Relaxed structures from a DFT study of an adlayer of CH3C on Ru(0001)

They can include metastable forms and reference structures, such as a clean host or a free molecule. Learned potentials proposed many of the starting structures, and made any amorphous part.

A slab (C2H3Ru64), relaxed in rev-vdW-DF2 with the first 32 atoms held:
69
Lattice="10.8425 0 0 -5.4212 9.3898 0 0 0 25" pbc="T T F"
Ru 0 1.565 6
Ru 2.711 1.565 6
Ru 5.421 1.565 6
Ru 8.132 1.565 6
Ru -1.355 3.912 6
Ru 1.355 3.912 6
Ru 4.066 3.912 6
Ru 6.777 3.912 6
Ru -2.711 6.26 6
Ru 0 6.26 6
Ru 2.711 6.26 6
Ru 5.421 6.26 6
Ru -4.066 8.607 6
Ru -1.355 8.607 6
Ru 1.355 8.607 6
Ru 4.066 8.607 6
Ru 1.355 0.783 8.138
Ru 4.066 0.783 8.138
Ru 6.777 0.783 8.138
Ru 9.487 0.783 8.138
Ru 0 3.13 8.138
Ru 2.711 3.13 8.138
Ru 5.421 3.13 8.138
Ru 8.132 3.13 8.138
Ru -1.355 5.477 8.138
Ru 1.355 5.477 8.138
Ru 4.066 5.477 8.138
Ru 6.777 5.477 8.138
Ru -2.711 7.825 8.138
Ru 0 7.825 8.138
Ru 2.711 7.825 8.138
Ru 5.421 7.825 8.138
Ru 0.006 1.562 10.268
Ru 2.717 1.563 10.269
Ru 5.431 1.568 10.274
Ru 8.132 1.566 10.277
Ru -1.357 3.912 10.277
Ru 1.364 3.91 10.266
Ru 4.081 3.908 10.275
Ru 6.783 3.909 10.25
Ru 5.433 6.249 10.275
Ru -2.709 6.25 10.273
Ru 0.016 6.26 10.269
Ru 2.707 6.262 10.269
Ru -4.061 8.603 10.269
Ru -1.348 8.603 10.266
Ru 1.363 8.594 10.269
Ru 4.073 8.601 10.266
Ru 6.778 0.735 12.33
Ru 1.358 0.781 12.329
Ru 4.079 0.794 12.334
Ru 9.477 0.796 12.335
Ru -0.017 3.132 12.335
Ru 2.732 3.132 12.335
Ru -1.314 5.5 12.33
Ru 1.356 5.461 12.332
Ru 4.033 5.497 12.329
Ru -2.714 7.807 12.334
Ru -0.005 7.828 12.33
Ru 2.725 7.832 12.332
Ru 5.43 7.806 12.336
Ru 5.354 3.088 12.407
Ru 8.201 3.091 12.402
Ru 6.778 5.557 12.407
C 6.78 3.91 13.589
C 6.771 3.916 15.092
H 6.87 2.892 15.487
H 5.829 4.342 15.477
H 7.605 4.518 15.486

A slab (C6H9Ru64), relaxed in rev-vdW-DF2 with the first 32 atoms held:
79
Lattice="10.8425 0 0 -5.4212 9.3898 0 0 0 25" pbc="T T F"
Ru 0 1.565 6
Ru 2.711 1.565 6
Ru 5.421 1.565 6
Ru 8.132 1.565 6
Ru -1.355 3.912 6
Ru 1.355 3.912 6
Ru 4.066 3.912 6
Ru 6.777 3.912 6
Ru -2.711 6.26 6
Ru 0 6.26 6
Ru 2.711 6.26 6
Ru 5.421 6.26 6
Ru -4.066 8.607 6
Ru -1.355 8.607 6
Ru 1.355 8.607 6
Ru 4.066 8.607 6
Ru 1.355 0.783 8.138
Ru 4.066 0.783 8.138
Ru 6.777 0.783 8.138
Ru 9.487 0.783 8.138
Ru 0 3.13 8.138
Ru 2.711 3.13 8.138
Ru 5.421 3.13 8.138
Ru 8.132 3.13 8.138
Ru -1.355 5.477 8.138
Ru 1.355 5.477 8.138
Ru 4.066 5.477 8.138
Ru 6.777 5.477 8.138
Ru -2.711 7.825 8.138
Ru 0 7.825 8.138
Ru 2.711 7.825 8.138
Ru 5.421 7.825 8.138
Ru 4.07 3.892 10.227
Ru -4.055 8.607 10.236
Ru 1.347 8.607 10.227
Ru 0.019 1.563 10.266
Ru 2.71 1.573 10.277
Ru 5.428 1.56 10.293
Ru 8.13 1.555 10.269
Ru -1.349 3.907 10.264
Ru 1.373 3.902 10.269
Ru 6.772 3.909 10.27
Ru -2.695 6.265 10.265
Ru 0.003 6.269 10.269
Ru 2.716 6.254 10.281
Ru 5.421 6.262 10.268
Ru -1.338 8.595 10.277
Ru 4.074 8.603 10.274
Ru 1.356 0.777 12.329
Ru 4.032 0.76 12.326
Ru 9.525 0.834 12.331
Ru 0.012 3.13 12.332
Ru 8.104 3.111 12.335
Ru 1.294 5.436 12.328
Ru -1.349 5.481 12.331
Ru 6.838 5.482 12.329
Ru -2.708 7.823 12.325
Ru 6.784 0.842 12.409
Ru 2.65 3.099 12.409
Ru 5.475 3.103 12.405
Ru -0.059 7.785 12.409
Ru 5.384 7.798 12.415
Ru 4.07 5.532 12.468
Ru 2.761 7.795 12.461
C 1.328 8.61 13.645
C 4.059 3.882 13.65
C 4.097 7.061 13.82
C 4.036 3.713 15.14
C 1.167 8.681 15.135
C 4.237 7.143 15.3
H 4.002 2.648 15.42
H 0.227 9.185 15.411
H 3.149 4.205 15.575
H 4.935 4.159 15.599
H 5.166 6.652 15.636
H 1.149 7.668 15.574
H 4.273 8.194 15.634
H 2.002 9.239 15.593
H 3.389 6.654 15.811

A slab (C6H9Ru64), relaxed in rev-vdW-DF2 with the first 32 atoms held:
79
Lattice="10.8425 0 0 -5.4212 9.3898 0 0 0 25" pbc="T T F"
Ru 0 1.565 6
Ru 2.711 1.565 6
Ru 5.421 1.565 6
Ru 8.132 1.565 6
Ru -1.355 3.912 6
Ru 1.355 3.912 6
Ru 4.066 3.912 6
Ru 6.777 3.912 6
Ru -2.711 6.26 6
Ru 0 6.26 6
Ru 2.711 6.26 6
Ru 5.421 6.26 6
Ru -4.066 8.607 6
Ru -1.355 8.607 6
Ru 1.355 8.607 6
Ru 4.066 8.607 6
Ru 1.355 0.783 8.138
Ru 4.066 0.783 8.138
Ru 6.777 0.783 8.138
Ru 9.487 0.783 8.138
Ru 0 3.13 8.138
Ru 2.711 3.13 8.138
Ru 5.421 3.13 8.138
Ru 8.132 3.13 8.138
Ru -1.355 5.477 8.138
Ru 1.355 5.477 8.138
Ru 4.066 5.477 8.138
Ru 6.777 5.477 8.138
Ru -2.711 7.825 8.138
Ru 0 7.825 8.138
Ru 2.711 7.825 8.138
Ru 5.421 7.825 8.138
Ru -0.001 1.573 10.274
Ru 2.713 1.564 10.27
Ru 5.432 1.562 10.268
Ru 8.139 1.557 10.254
Ru -1.352 3.907 10.267
Ru 1.365 3.912 10.254
Ru 4.054 3.918 10.275
Ru 6.795 3.909 10.271
Ru 0.001 6.248 10.274
Ru 2.713 6.242 10.271
Ru -2.71 6.259 10.252
Ru 5.445 6.257 10.273
Ru -4.054 8.589 10.274
Ru -1.352 8.6 10.267
Ru 1.37 8.614 10.273
Ru 4.059 8.617 10.273
Ru 1.347 0.732 12.331
Ru 4.069 0.78 12.341
Ru 5.389 3.161 12.328
Ru 4.122 5.505 12.33
Ru 0.05 7.84 12.331
Ru 2.708 7.763 12.329
Ru 5.379 7.853 12.325
Ru 6.712 0.743 12.404
Ru 9.562 0.758 12.407
Ru -0.029 3.127 12.403
Ru 2.779 3.087 12.403
Ru 8.146 3.155 12.405
Ru -1.334 5.45 12.398
Ru 6.718 5.423 12.411
Ru 1.346 5.552 12.409
Ru -2.704 7.907 12.406
C 8.134 1.54 13.61
C 1.38 3.917 13.607
C -2.722 6.271 13.602
C 8.123 1.536 15.113
C 1.383 3.916 15.11
C -2.729 6.283 15.105
H 8.118 0.505 15.502
H 9.017 2.047 15.51
H 7.229 2.054 15.497
H 1.383 2.884 15.5
H 0.492 4.435 15.502
H 2.277 4.43 15.5
H -2.716 5.254 15.503
H -3.632 6.786 15.489
H -1.846 6.816 15.496

A slab (C6H9Ru64), relaxed in rev-vdW-DF2 with the first 32 atoms held:
79
Lattice="10.8425 0 0 -5.4212 9.3898 0 0 0 25" pbc="T T F"
Ru 0 1.565 6
Ru 2.711 1.565 6
Ru 5.421 1.565 6
Ru 8.132 1.565 6
Ru -1.355 3.912 6
Ru 1.355 3.912 6
Ru 4.066 3.912 6
Ru 6.777 3.912 6
Ru -2.711 6.26 6
Ru 0 6.26 6
Ru 2.711 6.26 6
Ru 5.421 6.26 6
Ru -4.066 8.607 6
Ru -1.355 8.607 6
Ru 1.355 8.607 6
Ru 4.066 8.607 6
Ru 1.355 0.783 8.138
Ru 4.066 0.783 8.138
Ru 6.777 0.783 8.138
Ru 9.487 0.783 8.138
Ru 0 3.13 8.138
Ru 2.711 3.13 8.138
Ru 5.421 3.13 8.138
Ru 8.132 3.13 8.138
Ru -1.355 5.477 8.138
Ru 1.355 5.477 8.138
Ru 4.066 5.477 8.138
Ru 6.777 5.477 8.138
Ru -2.711 7.825 8.138
Ru 0 7.825 8.138
Ru 2.711 7.825 8.138
Ru 5.421 7.825 8.138
Ru -1.35 8.604 10.25
Ru -0.003 1.567 10.251
Ru 2.712 1.555 10.273
Ru 5.422 1.565 10.277
Ru 8.15 1.569 10.278
Ru -1.35 3.895 10.278
Ru 1.359 3.904 10.269
Ru 4.088 3.914 10.274
Ru 6.779 3.911 10.253
Ru 5.431 6.24 10.274
Ru -2.71 6.259 10.278
Ru 0.008 6.262 10.272
Ru 2.704 6.264 10.264
Ru -4.056 8.611 10.273
Ru 1.357 8.599 10.272
Ru 4.075 8.608 10.269
Ru 6.819 0.764 12.322
Ru 2.767 3.133 12.329
Ru -1.319 5.45 12.322
Ru 1.339 5.466 12.337
Ru 4.029 5.498 12.323
Ru 2.712 7.844 12.337
Ru 5.447 7.774 12.329
Ru 9.413 0.747 12.41
Ru 1.382 0.767 12.4
Ru 4.052 0.85 12.41
Ru 5.358 3.09 12.409
Ru 8.164 3.111 12.399
Ru -0.005 3.212 12.411
Ru 6.78 5.552 12.409
Ru -2.776 7.802 12.411
Ru 0.07 7.785 12.399
C -0.016 1.574 13.604
C 6.769 3.917 13.611
C -1.34 8.599 13.607
C -0.017 1.572 15.107
C 6.779 3.911 15.114
C -1.323 8.59 15.11
H -0.059 0.541 15.496
H -0.889 2.121 15.499
H 0.895 2.055 15.498
H 6.761 2.878 15.501
H 5.899 4.443 15.513
H 7.685 4.409 15.5
H -1.265 7.558 15.495
H -2.239 9.056 15.513
H -0.454 9.149 15.496

A slab (C6H9Ru64), relaxed in rev-vdW-DF2 with the first 32 atoms held:
79
Lattice="10.8425 0 0 -5.4212 9.3898 0 0 0 25" pbc="T T F"
Ru 0 1.565 6
Ru 2.711 1.565 6
Ru 5.421 1.565 6
Ru 8.132 1.565 6
Ru -1.355 3.912 6
Ru 1.355 3.912 6
Ru 4.066 3.912 6
Ru 6.777 3.912 6
Ru -2.711 6.26 6
Ru 0 6.26 6
Ru 2.711 6.26 6
Ru 5.421 6.26 6
Ru -4.066 8.607 6
Ru -1.355 8.607 6
Ru 1.355 8.607 6
Ru 4.066 8.607 6
Ru 1.355 0.783 8.138
Ru 4.066 0.783 8.138
Ru 6.777 0.783 8.138
Ru 9.487 0.783 8.138
Ru 0 3.13 8.138
Ru 2.711 3.13 8.138
Ru 5.421 3.13 8.138
Ru 8.132 3.13 8.138
Ru -1.355 5.477 8.138
Ru 1.355 5.477 8.138
Ru 4.066 5.477 8.138
Ru 6.777 5.477 8.138
Ru -2.711 7.825 8.138
Ru 0 7.825 8.138
Ru 2.711 7.825 8.138
Ru 5.421 7.825 8.138
Ru -0.008 1.569 10.28
Ru 2.723 1.562 10.286
Ru 5.412 1.566 10.268
Ru 8.149 1.561 10.27
Ru -1.343 3.9 10.27
Ru 1.363 3.905 10.252
Ru 4.069 3.903 10.271
Ru 6.785 3.908 10.268
Ru -2.717 6.268 10.268
Ru 0.004 6.253 10.289
Ru 2.711 6.259 10.28
Ru 5.431 6.263 10.272
Ru -4.057 8.598 10.286
Ru -1.348 8.603 10.254
Ru 1.363 8.607 10.289
Ru 4.076 8.605 10.252
Ru 1.356 0.782 12.319
Ru 6.779 0.822 12.322
Ru 5.405 3.122 12.337
Ru 8.159 3.114 12.336
Ru -1.388 5.456 12.322
Ru 4.099 5.458 12.322
Ru 6.776 5.496 12.337
Ru 9.483 0.849 12.408
Ru 4.069 0.852 12.41
Ru -0.06 3.101 12.408
Ru 2.776 3.095 12.404
Ru 1.357 5.543 12.408
Ru -2.769 7.787 12.41
Ru 0.063 7.789 12.405
Ru 2.654 7.791 12.408
Ru 5.484 7.785 12.404
C 1.36 3.899 13.619
C -1.362 8.612 13.618
C 4.08 8.611 13.619
C 1.362 3.9 15.121
C -1.361 8.613 15.12
C 4.077 8.609 15.121
H 1.359 2.869 15.513
H 0.47 4.417 15.514
H 2.257 4.411 15.512
H -1.332 7.583 15.513
H 3.991 7.581 15.512
H 5.01 9.047 15.514
H -2.268 9.103 15.511
H -0.484 9.156 15.511
H 3.231 9.198 15.512

A slab (C8H12Ru64), relaxed in rev-vdW-DF2 with the first 32 atoms held:
84
Lattice="10.8425 0 0 -5.4212 9.3898 0 0 0 25" pbc="T T F"
Ru 0 1.565 6
Ru 2.711 1.565 6
Ru 5.421 1.565 6
Ru 8.132 1.565 6
Ru -1.355 3.912 6
Ru 1.355 3.912 6
Ru 4.066 3.912 6
Ru 6.777 3.912 6
Ru -2.711 6.26 6
Ru 0 6.26 6
Ru 2.711 6.26 6
Ru 5.421 6.26 6
Ru -4.066 8.607 6
Ru -1.355 8.607 6
Ru 1.355 8.607 6
Ru 4.066 8.607 6
Ru 1.355 0.783 8.138
Ru 4.066 0.783 8.138
Ru 6.777 0.783 8.138
Ru 9.487 0.783 8.138
Ru 0 3.13 8.138
Ru 2.711 3.13 8.138
Ru 5.421 3.13 8.138
Ru 8.132 3.13 8.138
Ru -1.355 5.477 8.138
Ru 1.355 5.477 8.138
Ru 4.066 5.477 8.138
Ru 6.777 5.477 8.138
Ru -2.711 7.825 8.138
Ru 0 7.825 8.138
Ru 2.711 7.825 8.138
Ru 5.421 7.825 8.138
Ru 4.071 3.895 10.23
Ru -4.049 8.612 10.23
Ru 1.352 8.609 10.232
Ru 0.017 1.556 10.265
Ru 2.704 1.569 10.285
Ru 5.434 1.562 10.29
Ru 8.124 1.561 10.264
Ru -1.347 3.908 10.265
Ru 1.371 3.902 10.265
Ru 6.775 3.905 10.266
Ru -2.705 6.265 10.266
Ru -0.001 6.269 10.265
Ru 2.714 6.253 10.283
Ru 5.421 6.26 10.275
Ru -1.346 8.598 10.29
Ru 4.074 8.608 10.283
Ru 4.065 0.783 12.32
Ru 9.491 0.853 12.325
Ru 0.03 3.113 12.333
Ru 8.112 3.118 12.333
Ru 1.297 5.439 12.325
Ru 6.835 5.444 12.324
Ru -1.355 5.501 12.333
Ru 1.345 0.839 12.407
Ru 6.787 0.845 12.406
Ru 2.657 3.111 12.407
Ru 5.481 3.105 12.401
Ru -2.659 7.786 12.402
Ru -0.049 7.785 12.407
Ru 4.069 5.531 12.47
Ru 2.764 7.794 12.462
Ru 5.375 7.795 12.47
C 4.073 3.865 13.66
C -4.023 8.626 13.66
C 1.321 8.627 13.652
C 4.07 7.038 13.854
C 4.082 3.672 15.147
C -3.857 8.716 15.147
C 1.154 8.727 15.14
C 4.065 7.038 15.34
H 4.098 2.6 15.404
H -2.934 9.26 15.408
H 0.23 9.273 15.395
H 3.183 4.117 15.608
H 4.971 4.141 15.601
H -3.798 7.712 15.6
H 1.093 7.726 15.598
H -4.706 9.252 15.607
H 2.001 9.266 15.597
H 3.176 6.518 15.735
H 4.958 6.53 15.741
H 4.057 8.067 15.738

A slab (C8H12Ru64), relaxed in rev-vdW-DF2 with the first 32 atoms held:
84
Lattice="10.8425 0 0 -5.4212 9.3898 0 0 0 25" pbc="T T F"
Ru 0 1.565 6
Ru 2.711 1.565 6
Ru 5.421 1.565 6
Ru 8.132 1.565 6
Ru -1.355 3.912 6
Ru 1.355 3.912 6
Ru 4.066 3.912 6
Ru 6.777 3.912 6
Ru -2.711 6.26 6
Ru 0 6.26 6
Ru 2.711 6.26 6
Ru 5.421 6.26 6
Ru -4.066 8.607 6
Ru -1.355 8.607 6
Ru 1.355 8.607 6
Ru 4.066 8.607 6
Ru 1.355 0.783 8.138
Ru 4.066 0.783 8.138
Ru 6.777 0.783 8.138
Ru 9.487 0.783 8.138
Ru 0 3.13 8.138
Ru 2.711 3.13 8.138
Ru 5.421 3.13 8.138
Ru 8.132 3.13 8.138
Ru -1.355 5.477 8.138
Ru 1.355 5.477 8.138
Ru 4.066 5.477 8.138
Ru 6.777 5.477 8.138
Ru -2.711 7.825 8.138
Ru 0 7.825 8.138
Ru 2.711 7.825 8.138
Ru 5.421 7.825 8.138
Ru 2.715 1.546 10.273
Ru -0.002 1.566 10.252
Ru 5.424 1.564 10.277
Ru 8.15 1.571 10.273
Ru -1.351 3.894 10.273
Ru 1.358 3.911 10.277
Ru 4.084 3.918 10.273
Ru 6.774 3.914 10.252
Ru 5.426 6.241 10.273
Ru -2.708 6.258 10.277
Ru 0.018 6.265 10.273
Ru 2.708 6.261 10.252
Ru -4.048 8.613 10.273
Ru -1.357 8.609 10.252
Ru 1.36 8.589 10.273
Ru 4.068 8.606 10.277
Ru 6.826 0.754 12.318
Ru 2.76 3.102 12.318
Ru -1.306 5.449 12.318
Ru 5.47 7.797 12.318
Ru 1.384 0.766 12.398
Ru 9.42 0.755 12.413
Ru 4.055 0.854 12.412
Ru 5.354 3.103 12.412
Ru 8.16 3.113 12.399
Ru -0.011 3.202 12.412
Ru 1.288 5.451 12.412
Ru 4.095 5.461 12.398
Ru 6.766 5.549 12.412
Ru -2.778 7.798 12.412
Ru 0.029 7.809 12.399
Ru 2.7 7.897 12.413
C -0.004 1.567 13.619
C 6.772 3.915 13.619
C 2.707 6.262 13.619
C -1.36 8.61 13.619
C 0.014 1.556 15.121
C 6.788 3.907 15.121
C 2.725 6.252 15.121
C -1.345 8.6 15.121
H 0.04 0.522 15.504
H -0.886 2.049 15.527
H 0.899 2.091 15.505
H 6.748 2.874 15.507
H 7.705 4.385 15.505
H 5.921 4.457 15.525
H 2.693 5.219 15.505
H 3.639 6.736 15.504
H 1.855 6.796 15.527
H -1.288 7.567 15.504
H -2.26 9.066 15.525
H -0.476 9.161 15.507

A slab (C8H12Ru64), relaxed in rev-vdW-DF2 with the first 32 atoms held:
84
Lattice="10.8425 0 0 -5.4212 9.3898 0 0 0 25" pbc="T T F"
Ru 0 1.565 6
Ru 2.711 1.565 6
Ru 5.421 1.565 6
Ru 8.132 1.565 6
Ru -1.355 3.912 6
Ru 1.355 3.912 6
Ru 4.066 3.912 6
Ru 6.777 3.912 6
Ru -2.711 6.26 6
Ru 0 6.26 6
Ru 2.711 6.26 6
Ru 5.421 6.26 6
Ru -4.066 8.607 6
Ru -1.355 8.607 6
Ru 1.355 8.607 6
Ru 4.066 8.607 6
Ru 1.355 0.783 8.138
Ru 4.066 0.783 8.138
Ru 6.777 0.783 8.138
Ru 9.487 0.783 8.138
Ru 0 3.13 8.138
Ru 2.711 3.13 8.138
Ru 5.421 3.13 8.138
Ru 8.132 3.13 8.138
Ru -1.355 5.477 8.138
Ru 1.355 5.477 8.138
Ru 4.066 5.477 8.138
Ru 6.777 5.477 8.138
Ru -2.711 7.825 8.138
Ru 0 7.825 8.138
Ru 2.711 7.825 8.138
Ru 5.421 7.825 8.138
Ru 0.016 1.57 10.225
Ru 5.427 1.567 10.239
Ru 2.713 6.246 10.229
Ru 2.712 1.556 10.274
Ru 8.133 1.566 10.273
Ru -1.35 3.899 10.263
Ru 1.355 3.91 10.283
Ru 4.085 3.921 10.28
Ru 6.773 3.907 10.258
Ru -2.703 6.25 10.268
Ru 5.42 6.248 10.269
Ru 0.026 6.259 10.268
Ru -4.061 8.615 10.268
Ru -1.36 8.614 10.263
Ru 1.366 8.597 10.272
Ru 4.068 8.608 10.274
Ru 4.08 0.798 12.329
Ru 2.752 3.112 12.322
Ru -1.293 5.481 12.329
Ru -2.722 7.818 12.333
Ru -0.063 7.828 12.325
Ru 5.484 7.784 12.322
Ru 1.415 0.744 12.403
Ru 6.809 0.714 12.405
Ru 5.357 3.096 12.403
Ru 8.158 3.145 12.406
Ru -0.023 3.183 12.412
Ru 1.301 5.446 12.408
Ru 4.094 5.465 12.401
Ru 6.766 5.563 12.404
Ru 9.435 0.766 12.471
Ru 2.716 7.877 12.469
C 6.759 3.94 13.606
C 0.039 1.565 13.654
C 2.707 6.23 13.658
C 8.114 0.01 13.823
C 0.2 1.629 15.143
C 6.731 3.955 15.109
C 2.728 6.054 15.147
C 7.981 0.083 15.304
H 1.141 2.133 15.42
H 2.763 4.986 15.418
H 6.505 2.951 15.505
H 7.703 4.281 15.516
H 5.956 4.647 15.479
H 0.215 0.616 15.58
H 7.971 1.13 15.649
H -0.634 2.188 15.602
H 1.825 6.491 15.606
H 3.61 6.55 15.588
H 1.627 8.993 15.643
H 3.405 8.967 15.803

A slab (C8H12Ru64), relaxed in rev-vdW-DF2 with the first 32 atoms held:
84
Lattice="10.8425 0 0 -5.4212 9.3898 0 0 0 25" pbc="T T F"
Ru 0 1.565 6
Ru 2.711 1.565 6
Ru 5.421 1.565 6
Ru 8.132 1.565 6
Ru -1.355 3.912 6
Ru 1.355 3.912 6
Ru 4.066 3.912 6
Ru 6.777 3.912 6
Ru -2.711 6.26 6
Ru 0 6.26 6
Ru 2.711 6.26 6
Ru 5.421 6.26 6
Ru -4.066 8.607 6
Ru -1.355 8.607 6
Ru 1.355 8.607 6
Ru 4.066 8.607 6
Ru 1.355 0.783 8.138
Ru 4.066 0.783 8.138
Ru 6.777 0.783 8.138
Ru 9.487 0.783 8.138
Ru 0 3.13 8.138
Ru 2.711 3.13 8.138
Ru 5.421 3.13 8.138
Ru 8.132 3.13 8.138
Ru -1.355 5.477 8.138
Ru 1.355 5.477 8.138
Ru 4.066 5.477 8.138
Ru 6.777 5.477 8.138
Ru -2.711 7.825 8.138
Ru 0 7.825 8.138
Ru 2.711 7.825 8.138
Ru 5.421 7.825 8.138
Ru 0.011 1.561 10.282
Ru 2.701 1.571 10.276
Ru 5.432 1.561 10.282
Ru 8.122 1.571 10.276
Ru -1.347 3.908 10.257
Ru 1.364 3.905 10.282
Ru 4.074 3.908 10.257
Ru 6.785 3.905 10.282
Ru -2.699 6.256 10.282
Ru -0.01 6.266 10.276
Ru 2.722 6.256 10.282
Ru 5.411 6.266 10.276
Ru -4.058 8.603 10.257
Ru -1.347 8.599 10.282
Ru 1.363 8.603 10.257
Ru 4.075 8.599 10.282
Ru 4.065 0.783 12.317
Ru 9.486 0.783 12.317
Ru 1.354 5.478 12.317
Ru 6.776 5.478 12.317
Ru 1.355 0.844 12.41
Ru 6.776 0.844 12.41
Ru 0.062 3.095 12.405
Ru 2.657 3.099 12.41
Ru 5.483 3.094 12.405
Ru 8.079 3.099 12.41
Ru -1.356 5.539 12.41
Ru 4.066 5.539 12.41
Ru -2.649 7.789 12.405
Ru -0.053 7.794 12.41
Ru 2.772 7.789 12.405
Ru 5.368 7.794 12.41
C -1.351 3.909 13.634
C 4.071 3.909 13.634
C -4.061 8.604 13.634
C 1.36 8.604 13.634
C -1.348 3.908 15.136
C 4.073 3.907 15.136
C -4.058 8.602 15.136
C 1.363 8.603 15.136
H -1.316 2.877 15.526
H 4.069 2.876 15.526
H -2.256 4.396 15.529
H -0.47 4.45 15.527
H 3.182 4.426 15.529
H 4.968 4.419 15.527
H -4.087 7.571 15.526
H 1.368 7.571 15.527
H -4.936 9.142 15.529
H -3.151 9.092 15.527
H 0.469 9.115 15.529
H 2.255 9.121 15.526

A slab (C12H18Ru64), relaxed in rev-vdW-DF2 with the first 32 atoms held:
94
Lattice="10.8425 0 0 -5.4212 9.3898 0 0 0 25" pbc="T T F"
Ru 0 1.565 6
Ru 2.711 1.565 6
Ru 5.421 1.565 6
Ru 8.132 1.565 6
Ru -1.355 3.912 6
Ru 1.355 3.912 6
Ru 4.066 3.912 6
Ru 6.777 3.912 6
Ru -2.711 6.26 6
Ru 0 6.26 6
Ru 2.711 6.26 6
Ru 5.421 6.26 6
Ru -4.066 8.607 6
Ru -1.355 8.607 6
Ru 1.355 8.607 6
Ru 4.066 8.607 6
Ru 1.355 0.783 8.138
Ru 4.066 0.783 8.138
Ru 6.777 0.783 8.138
Ru 9.487 0.783 8.138
Ru 0 3.13 8.138
Ru 2.711 3.13 8.138
Ru 5.421 3.13 8.138
Ru 8.132 3.13 8.138
Ru -1.355 5.477 8.138
Ru 1.355 5.477 8.138
Ru 4.066 5.477 8.138
Ru 6.777 5.477 8.138
Ru -2.711 7.825 8.138
Ru 0 7.825 8.138
Ru 2.711 7.825 8.138
Ru 5.421 7.825 8.138
Ru -1.361 3.916 10.226
Ru 4.083 3.903 10.213
Ru -4.049 8.598 10.214
Ru 1.35 8.61 10.226
Ru 0.012 1.56 10.277
Ru 2.702 1.57 10.284
Ru 5.428 1.564 10.281
Ru 8.134 1.564 10.267
Ru 1.366 3.906 10.277
Ru 6.781 3.907 10.281
Ru -2.703 6.26 10.281
Ru 0.002 6.259 10.267
Ru 2.722 6.254 10.277
Ru 5.413 6.265 10.284
Ru -1.351 8.602 10.281
Ru 4.077 8.6 10.277
Ru 4.091 0.769 12.323
Ru 9.461 0.798 12.323
Ru 1.329 5.493 12.323
Ru 6.802 5.464 12.323
Ru 6.786 0.846 12.402
Ru 5.467 3.104 12.393
Ru 8.082 3.09 12.401
Ru -1.346 5.541 12.403
Ru -2.665 7.799 12.394
Ru -0.05 7.785 12.402
Ru 1.354 0.829 12.483
Ru 0.056 3.099 12.467
Ru 2.671 3.109 12.483
Ru 4.065 5.523 12.483
Ru 2.767 7.793 12.467
Ru 5.381 7.804 12.483
C -1.382 3.928 13.659
C 4.12 3.883 13.717
C -4.014 8.579 13.717
C 1.329 8.623 13.659
C 1.361 2.348 13.862
C 4.07 7.04 13.862
C -1.559 4.026 15.145
C 1.155 8.724 15.146
C 4.346 3.753 15.19
C -3.797 8.455 15.193
C 1.332 2.369 15.348
C 4.039 7.056 15.348
H -2.497 4.549 15.396
H 0.223 9.258 15.398
H 4.396 2.693 15.491
H 5.297 4.227 15.488
H -3.749 7.397 15.499
H -2.849 8.93 15.495
H -1.599 3.024 15.606
H -0.728 4.585 15.608
H 1.106 7.723 15.608
H 1.993 9.275 15.606
H 0.433 1.86 15.735
H 1.318 3.404 15.73
H 3.14 6.545 15.731
H 4.025 8.089 15.735
H 2.213 1.866 15.777
H 3.535 4.231 15.766
H 4.92 6.55 15.777
H -4.612 8.936 15.76

A slab (C12H18Ru64), relaxed in rev-vdW-DF2 with the first 32 atoms held:
94
Lattice="10.8425 0 0 -5.4212 9.3898 0 0 0 25" pbc="T T F"
Ru 0 1.565 6
Ru 2.711 1.565 6
Ru 5.421 1.565 6
Ru 8.132 1.565 6
Ru -1.355 3.912 6
Ru 1.355 3.912 6
Ru 4.066 3.912 6
Ru 6.777 3.912 6
Ru -2.711 6.26 6
Ru 0 6.26 6
Ru 2.711 6.26 6
Ru 5.421 6.26 6
Ru -4.066 8.607 6
Ru -1.355 8.607 6
Ru 1.355 8.607 6
Ru 4.066 8.607 6
Ru 1.355 0.783 8.138
Ru 4.066 0.783 8.138
Ru 6.777 0.783 8.138
Ru 9.487 0.783 8.138
Ru 0 3.13 8.138
Ru 2.711 3.13 8.138
Ru 5.421 3.13 8.138
Ru 8.132 3.13 8.138
Ru -1.355 5.477 8.138
Ru 1.355 5.477 8.138
Ru 4.066 5.477 8.138
Ru 6.777 5.477 8.138
Ru -2.711 7.825 8.138
Ru 0 7.825 8.138
Ru 2.711 7.825 8.138
Ru 5.421 7.825 8.138
Ru -1.364 3.913 10.232
Ru 4.087 3.913 10.232
Ru -4.061 8.604 10.249
Ru -1.338 8.611 10.229
Ru 4.062 8.611 10.229
Ru -0.007 1.557 10.266
Ru 2.723 1.558 10.26
Ru 5.402 1.572 10.266
Ru 8.158 1.57 10.261
Ru 1.363 3.913 10.273
Ru 6.782 3.911 10.257
Ru -2.695 6.256 10.275
Ru -0.019 6.26 10.257
Ru 2.737 6.26 10.254
Ru 5.41 6.259 10.281
Ru 1.362 8.607 10.279
Ru 6.78 0.842 12.314
Ru 1.36 5.558 12.314
Ru 4.093 0.783 12.409
Ru 9.456 0.779 12.407
Ru 1.359 0.874 12.375
Ru 5.463 3.091 12.401
Ru 8.098 3.091 12.399
Ru -1.323 5.473 12.408
Ru 4.031 5.472 12.41
Ru 6.781 5.556 12.402
Ru 0.039 7.769 12.398
Ru 2.682 7.767 12.401
Ru 0.04 3.089 12.466
Ru 2.683 3.085 12.469
Ru -2.738 7.796 12.466
Ru 5.46 7.803 12.468
C -1.368 3.904 13.673
C 4.091 3.904 13.676
C -1.301 8.603 13.673
C 4.025 8.603 13.675
C 1.362 2.313 13.818
C -4.062 7.05 13.819
C -1.518 3.948 15.162
C 4.241 3.953 15.165
C -1.132 8.663 15.16
C 3.853 8.668 15.161
C 1.363 2.18 15.3
C 6.78 6.982 15.305
H -2.486 4.389 15.448
H -0.218 9.217 15.43
H 2.96 9.258 15.428
H 5.192 4.429 15.451
H 0.48 1.618 15.65
H -1.475 2.932 15.591
H 4.236 2.936 15.594
H -0.712 4.548 15.622
H 3.415 4.523 15.627
H -1.055 7.648 15.589
H 3.734 7.657 15.589
H 4.731 9.135 15.642
H -1.993 9.164 15.637
H 2.264 1.649 15.65
H -3.179 6.443 15.685
H 5.878 6.475 15.686
H -4.044 7.996 15.743
H 1.346 3.169 15.792
